Relaxed crystal structures

Ir8Ge8Cl (Cm), no spin, relaxed in r2SCAN:
{"group": "Cm", "cell": {"a": 11.434, "b": 7.238, "c": 8.991, "beta": 132.28}, "sites": [["Ir", "2a", 0.1056, 0, 0.2097], ["Ir", "2a", 0.6247, 0, 0.2414], ["Ir", "2a", 0.3877, 0, 0.2561], ["Ir", "2a", 0.8761, 0, 0.2451], ["Ir", "4b", 0.9039, 0.1925, 0.78], ["Ir", "4b", 0.5901, 0.2254, 0.661], ["Ge", "2a", 0.3799, 0, 0.5274], ["Ge", "2a", 0.8962, 0, 0.5438], ["Ge", "2a", 0.8028, 0, 0.9134], ["Ge", "2a", 0.2139, 0, 0.8799], ["Ge", "4b", 0.617, 0.2512, 0.4155], ["Ge", "4b", 0.1899, 0.2454, 0.0902], ["Cl", "2a", 0.4153, 0, 0.8762]]}

Ir8C (Fm-3m), no spin, relaxed in r2SCAN:
{"group": "Fm-3m", "cell": {"a": 7.864}, "sites": [["C", "4a", 0, 0, 0], ["Ir", "24e", 0.2601, 0, 0], ["Ir", "8c", 0.25, 0.25, 0.25]]}

Ir8B (Fm-3m), no spin, relaxed in r2SCAN:
{"group": "Fm-3m", "cell": {"a": 7.882}, "sites": [["B", "4a", 0, 0, 0], ["Ir", "24e", 0.2615, 0, 0], ["Ir", "8c", 0.25, 0.25, 0.25]]}
